Relaxed structures: P63/mmc Pt2Si3(0001) on P63/mmc Mo2GaC(0001)

4 cells of Pt2Si3(0001) on 7 of Mo2GaC(0001), with [1-210] along [5-4-10]; the film is strained by +3.3% and +3.3% in the plane and −2.0% along its normal. The learned potential PET-MAD placed the film on the substrate, for up to three pairs of terminations. DFT then relaxed up to 6 Å on each side of the interface, with the rest of the substrate held and the rest of the film rigid, and the same atoms of each slab alone.

The interface (14 C, 14 Ga, 28 Mo, 16 Pt and 24 Si atoms), relaxed in r2SCAN+rVV10:
96
Lattice="-1.5231 7.9141 0 -6.0923 -5.276 0 0 0 35.84" pbc="T T F"
Ga -6.09 -3.514 6.739
Ga -4.566 -0.876 6.739
Ga -1.52 -0.876 6.739
Ga -6.09 1.762 6.739
Ga -3.043 1.762 6.739
Ga -4.566 4.4 6.739
Ga -1.52 4.4 6.739
Mo -6.09 -1.753 8.827
Mo -3.044 -1.752 8.827
Mo -4.567 0.886 8.827
Mo -1.521 0.886 8.827
Mo -6.09 3.524 8.827
Mo -3.044 3.524 8.827
Mo -1.521 6.162 8.827
C -6.092 -5.271 9.989
C -4.569 -2.633 9.989
C -6.093 0.005 9.989
C -3.046 0.005 9.989
C -4.569 2.643 9.989
C -1.523 2.643 9.989
C -3.046 5.281 9.989
Mo -6.09 -3.513 11.172
Mo -4.567 -0.875 11.172
Mo -1.521 -0.875 11.172
Mo -6.09 1.764 11.172
Mo -3.044 1.764 11.172
Mo -4.567 4.402 11.172
Mo -1.521 4.402 11.172
Ga -6.092 -1.759 13.268
Ga -3.046 -1.759 13.268
Ga -4.569 0.879 13.268
Ga -1.523 0.879 13.268
Ga -6.092 3.517 13.268
Ga -3.046 3.517 13.268
Ga -1.523 6.155 13.268
Mo -1.516 -0.866 15.334
Mo -6.126 -3.452 15.384
Mo -4.577 -0.9 15.374
Mo -6.104 1.719 15.372
Mo -2.984 1.781 15.38
Mo -4.52 4.41 15.351
Mo -1.495 4.389 15.404
C -3.02 0.009 16.53
C -0.032 0.033 16.497
C -4.553 2.621 16.465
C -2.974 5.263 16.524
C -4.612 -2.604 16.573
C -6.128 -0.035 16.605
C -1.508 2.68 16.659
Mo -3.008 -1.771 17.641
Mo -4.567 0.86 17.644
Mo -6.089 3.528 17.579
Mo -1.499 0.875 17.708
Mo -6.082 -1.717 17.836
Mo -3.104 3.524 17.801
Mo -1.567 6.196 17.767
Si -4.025 -1.002 19.7
Si -5.828 -4.255 19.765
Si -4.174 2.162 19.773
Si -2.233 4.907 19.816
Pt -4.969 4.425 19.976
Pt -1.676 -0.652 20.055
Pt -5.939 0.272 20.076
Pt -1.651 2.468 20.064
Si -6.013 -1.77 21.563
Si -6.867 2.14 21.611
Si -2.839 0.959 21.735
Si -3.591 4.906 21.924
Pt -4.425 -3.377 22.674
Pt -5.139 0.581 22.739
Pt -1.377 -0.837 22.82
Pt -2.088 3.159 22.799
Si -3.689 -1.213 23.584
Si -0.569 1.385 23.579
Si -4.429 2.757 23.567
Si -1.309 5.356 23.588
Si -4.454 -3.503 25.189
Si -1.408 -0.865 25.189
Si -5.215 0.454 25.189
Si -2.169 3.092 25.189
Pt -3.706 -1.341 25.943
Pt -0.66 1.297 25.943
Pt -4.468 2.616 25.943
Pt -1.421 5.254 25.943
Si -5.761 -1.092 27.537
Si -2.715 1.546 27.537
Si -6.523 2.865 27.537
Si -3.477 5.503 27.537
Pt -3.451 -0.579 28.619
Pt -0.405 2.059 28.619
Pt -4.213 3.378 28.619
Pt -1.166 6.016 28.619
Si -4.223 -2.804 29.17
Si -1.177 -0.165 29.17
Si -4.985 1.154 29.17
Si -1.938 3.792 29.17

The strained slab of P63/mmc Pt2Si3(0001) alone (16 Pt and 24 Si atoms), relaxed in r2SCAN+rVV10:
40
Lattice="-1.5231 7.9141 0 -6.0923 -5.276 0 0 0 23.04" pbc="T T F"
Si -3.915 -2.119 6.742
Si -0.869 0.519 6.742
Si -4.676 1.838 6.742
Si -1.63 4.476 6.742
Pt -5.456 -0.414 7.304
Pt -2.41 2.224 7.304
Pt -6.217 3.543 7.304
Pt -3.171 6.181 7.304
Si -6.189 -2.527 8.395
Si -3.143 0.111 8.394
Si -6.95 1.43 8.395
Si -3.904 4.068 8.395
Pt -4.413 -3.548 9.939
Pt -1.367 -0.91 9.939
Pt -5.175 0.409 9.939
Pt -2.129 3.047 9.939
Si -3.659 -1.372 10.721
Si -0.613 1.266 10.721
Si -4.421 2.585 10.721
Si -1.375 5.223 10.721
Si -4.41 -3.563 12.327
Si -1.364 -0.925 12.327
Si -5.171 0.394 12.327
Si -2.125 3.032 12.327
Pt -3.662 -1.401 13.081
Pt -0.616 1.237 13.081
Pt -4.424 2.556 13.081
Pt -1.378 5.194 13.081
Si -5.717 -1.152 14.675
Si -2.671 1.486 14.675
Si -6.479 2.805 14.675
Si -3.433 5.443 14.675
Pt -6.453 -3.278 15.758
Pt -3.407 -0.639 15.758
Pt -7.215 0.68 15.758
Pt -4.169 3.317 15.758
Si -4.179 -2.864 16.308
Si -1.133 -0.226 16.308
Si -4.941 1.093 16.308
Si -1.895 3.731 16.308

The interface (14 C, 14 Ga, 28 Mo, 16 Pt and 24 Si atoms), relaxed in r2SCAN+rVV10:
96
Lattice="-1.5231 7.9141 0 -6.0923 -5.276 0 0 0 35.84" pbc="T T F"
Ga -6.09 -3.514 6.687
Ga -4.566 -0.876 6.687
Ga -1.52 -0.876 6.687
Ga -6.09 1.762 6.687
Ga -3.043 1.762 6.687
Ga -4.566 4.4 6.687
Ga -1.52 4.4 6.687
Mo -6.09 -1.753 8.774
Mo -3.044 -1.752 8.774
Mo -4.567 0.886 8.774
Mo -1.521 0.886 8.774
Mo -6.09 3.524 8.774
Mo -3.044 3.524 8.774
Mo -1.521 6.162 8.774
C -6.092 -5.271 9.937
C -4.569 -2.633 9.937
C -6.093 0.005 9.937
C -3.046 0.005 9.937
C -4.569 2.643 9.937
C -1.523 2.643 9.937
C -3.046 5.281 9.937
Mo -6.09 -3.513 11.12
Mo -4.567 -0.875 11.12
Mo -1.521 -0.875 11.12
Mo -6.09 1.764 11.12
Mo -3.044 1.764 11.12
Mo -4.567 4.402 11.12
Mo -1.521 4.402 11.12
Ga -6.092 -1.759 13.216
Ga -3.046 -1.759 13.216
Ga -4.569 0.879 13.216
Ga -1.523 0.879 13.216
Ga -6.092 3.517 13.216
Ga -3.046 3.517 13.216
Ga -1.523 6.155 13.216
Mo -6.108 -3.544 15.329
Mo -4.514 -0.888 15.298
Mo -6.095 1.797 15.296
Mo -2.972 1.752 15.348
Mo -4.545 4.406 15.294
Mo -1.533 4.368 15.299
Mo -1.534 -0.819 15.352
C -6.087 0.004 16.372
C -4.582 -2.656 16.46
C -4.487 2.625 16.456
C -3.047 5.322 16.475
C -3.002 0.019 16.583
C -0.042 0.039 16.579
C -1.514 2.598 16.577
Mo -6.09 -1.738 17.603
Mo -4.585 0.876 17.605
Mo -6.045 3.513 17.606
Mo -1.494 6.152 17.602
Mo -3.048 -1.772 17.666
Mo -3.038 3.537 17.654
Mo -1.522 0.863 17.91
Si -5.42 -3.398 19.639
Si -6.121 -0.089 19.646
Si -1.664 -1.396 19.728
Si -3.524 2.223 19.753
Pt -3.668 -0.088 20.002
Pt -7.119 2.156 19.982
Pt -1.276 3.035 20.026
Pt -4.546 4.392 20.039
Si -5.568 2.782 21.768
Si -4.78 -1.046 21.938
Si -1.692 1.6 21.914
Si -2.771 5.404 21.85
Pt -0.39 -0.297 22.642
Pt -3.952 1.151 22.629
Pt -1.04 3.91 22.631
Pt -3.527 -2.966 22.725
Si -2.53 -0.785 23.713
Si -3.218 3.319 23.723
Si -5.628 -3.425 23.812
Si -6.206 0.663 23.767
Pt -6.581 -1.529 25.296
Pt -3.535 1.108 25.296
Pt -7.343 2.428 25.296
Pt -4.297 5.066 25.296
Si -4.298 -1.091 26.036
Si -1.251 1.547 26.036
Si -5.059 2.866 26.036
Si -2.013 5.504 26.036
Si -6.595 -1.528 27.683
Si -3.549 1.11 27.683
Si -7.356 2.429 27.683
Si -4.31 5.067 27.683
Pt -4.31 -1.088 28.532
Pt -1.264 1.55 28.532
Pt -5.071 2.869 28.532
Pt -2.025 5.507 28.532
Si -5.074 -3.288 29.244
Si -2.028 -0.65 29.244
Si -5.835 0.67 29.244
Si -2.789 3.308 29.244

The strained slab of P63/mmc Pt2Si3(0001) alone (16 Pt and 24 Si atoms), relaxed in r2SCAN+rVV10:
40
Lattice="-1.5231 7.9141 0 -6.0923 -5.276 0 0 0 23.04" pbc="T T F"
Pt -3.487 -0.973 6.68
Pt -0.441 1.665 6.68
Pt -4.249 2.984 6.68
Pt -1.203 5.622 6.68
Si -5.775 -1.427 7.22
Si -2.729 1.211 7.22
Si -6.537 2.53 7.22
Si -3.491 5.168 7.22
Si -3.491 -0.964 8.989
Si -0.445 1.674 8.989
Si -4.253 2.993 8.989
Si -1.206 5.631 8.989
Pt -5.75 -1.395 9.678
Pt -2.704 1.242 9.678
Pt -6.512 2.562 9.678
Pt -3.466 5.199 9.678
Si -4.765 -3.322 11.209
Si -1.719 -0.684 11.209
Si -5.527 0.635 11.209
Si -2.48 3.273 11.209
Pt -6.386 -1.604 12.354
Pt -3.34 1.034 12.354
Pt -7.147 2.354 12.354
Pt -4.101 4.992 12.354
Si -4.102 -1.165 13.094
Si -1.056 1.473 13.094
Si -4.863 2.792 13.094
Si -1.817 5.43 13.094
Si -6.399 -1.602 14.742
Si -3.353 1.036 14.742
Si -7.161 2.355 14.742
Si -4.115 4.993 14.742
Pt -4.114 -1.162 15.591
Pt -1.068 1.476 15.591
Pt -4.876 2.795 15.591
Pt -1.83 5.433 15.591
Si -4.878 -3.362 16.302
Si -1.832 -0.724 16.302
Si -5.64 0.595 16.302
Si -2.594 3.233 16.302

The interface (14 C, 14 Ga, 28 Mo, 16 Pt and 24 Si atoms), relaxed in r2SCAN+rVV10:
96
Lattice="-1.5231 7.9141 0 -6.0923 -5.276 0 0 0 35.84" pbc="T T F"
Ga -6.09 -3.514 6.581
Ga -4.566 -0.876 6.581
Ga -1.52 -0.876 6.581
Ga -6.09 1.762 6.581
Ga -3.043 1.762 6.581
Ga -4.566 4.4 6.581
Ga -1.52 4.4 6.581
Mo -6.09 -1.753 8.669
Mo -3.044 -1.752 8.669
Mo -4.567 0.886 8.669
Mo -1.521 0.886 8.669
Mo -6.09 3.524 8.669
Mo -3.044 3.524 8.669
Mo -1.521 6.162 8.669
C -6.092 -5.271 9.831
C -4.569 -2.633 9.831
C -6.093 0.005 9.831
C -3.046 0.005 9.831
C -4.569 2.643 9.831
C -1.523 2.643 9.831
C -3.046 5.281 9.831
Mo -6.09 -3.513 11.014
Mo -4.567 -0.875 11.014
Mo -1.521 -0.875 11.014
Mo -6.09 1.764 11.014
Mo -3.044 1.764 11.014
Mo -4.567 4.402 11.014
Mo -1.521 4.402 11.014
Ga -6.092 -1.759 13.11
Ga -3.046 -1.759 13.11
Ga -4.569 0.879 13.11
Ga -1.523 0.879 13.11
Ga -6.092 3.517 13.11
Ga -3.046 3.517 13.11
Ga -1.523 6.155 13.11
Mo -6.09 -3.521 15.204
Mo -4.574 -0.854 15.21
Mo -1.444 -0.881 15.227
Mo -6.115 1.734 15.218
Mo -3.042 1.765 15.171
Mo -4.558 4.407 15.219
Mo -1.524 4.467 15.23
C -4.572 -2.623 16.334
C -2.974 0.016 16.322
C -4.597 2.583 16.33
C -1.552 2.696 16.327
C -6.109 -0.005 16.462
C -7.569 2.626 16.463
C -3.034 5.31 16.463
Mo -6.124 -1.85 17.542
Mo -3.114 -1.673 17.532
Mo -4.545 0.82 17.491
Mo -1.47 0.922 17.471
Mo -3.102 3.533 17.476
Mo -5.982 3.532 17.551
Mo -1.509 6.152 17.696
Si -4.558 -2.649 19.494
Si -1.505 -0.231 19.578
Si -5.573 1.418 19.573
Si -2.093 4.111 19.582
Pt -3.818 -0.449 20.301
Pt -0.74 2.224 20.31
Pt -4.579 3.526 20.317
Pt -1.542 6.166 20.662
Si -3.033 1.773 21.187
Si -6.057 -0.882 21.279
Si -6.843 3.134 21.287
Si -3.865 5.72 21.279
Si -3.771 -0.364 22.797
Si -0.71 2.229 22.819
Si -4.506 3.549 22.811
Si -1.498 6.193 23.039
Pt -5.985 -0.866 23.648
Pt -2.961 1.814 23.603
Pt -3.814 5.774 23.648
Pt -6.739 3.147 23.653
Si -4.819 -2.692 25.014
Si -1.772 -0.054 25.014
Si -5.58 1.265 25.014
Si -2.534 3.903 25.014
Pt -6.356 -0.932 26.358
Pt -3.309 1.706 26.358
Pt -7.117 3.025 26.358
Pt -4.071 5.663 26.358
Si -4.07 -0.492 27.002
Si -1.024 2.146 27.002
Si -4.831 3.465 27.002
Si -1.785 6.103 27.002
Si -6.342 -0.941 28.829
Si -3.296 1.697 28.829
Si -7.104 3.016 28.829
Si -4.058 5.654 28.829
Pt -4.057 -0.5 29.313
Pt -1.011 2.138 29.313
Pt -4.819 3.457 29.313
Pt -1.773 6.095 29.313

The strained slab of P63/mmc Pt2Si3(0001) alone (16 Pt and 24 Si atoms), relaxed in r2SCAN+rVV10:
40
Lattice="-1.5231 7.9141 0 -6.0923 -5.276 0 0 0 23.04" pbc="T T F"
Si -4.572 -2.655 6.74
Si -1.526 -0.017 6.74
Si -5.334 1.302 6.74
Si -2.288 3.94 6.74
Pt -3.809 -0.449 7.442
Pt -0.763 2.189 7.442
Pt -4.571 3.508 7.442
Pt -1.525 6.146 7.442
Si -6.091 -0.885 8.268
Si -3.045 1.753 8.268
Si -6.853 3.072 8.268
Si -3.807 5.71 8.268
Si -3.798 -0.486 9.927
Si -0.752 2.152 9.927
Si -4.56 3.471 9.927
Si -1.514 6.109 9.927
Pt -6.075 -0.918 10.65
Pt -3.029 1.72 10.65
Pt -6.836 3.039 10.65
Pt -3.79 5.677 10.65
Si -4.582 -2.652 12.017
Si -1.535 -0.014 12.017
Si -5.343 1.305 12.017
Si -2.297 3.943 12.017
Pt -6.119 -0.892 13.36
Pt -3.072 1.746 13.36
Pt -6.88 3.065 13.36
Pt -3.834 5.703 13.36
Si -3.833 -0.452 14.004
Si -0.786 2.186 14.004
Si -4.594 3.505 14.004
Si -1.548 6.143 14.004
Si -6.105 -0.901 15.832
Si -3.059 1.737 15.832
Si -6.866 3.056 15.832
Si -3.82 5.694 15.832
Pt -3.82 -0.459 16.316
Pt -0.774 2.179 16.316
Pt -4.582 3.498 16.316
Pt -1.535 6.136 16.316
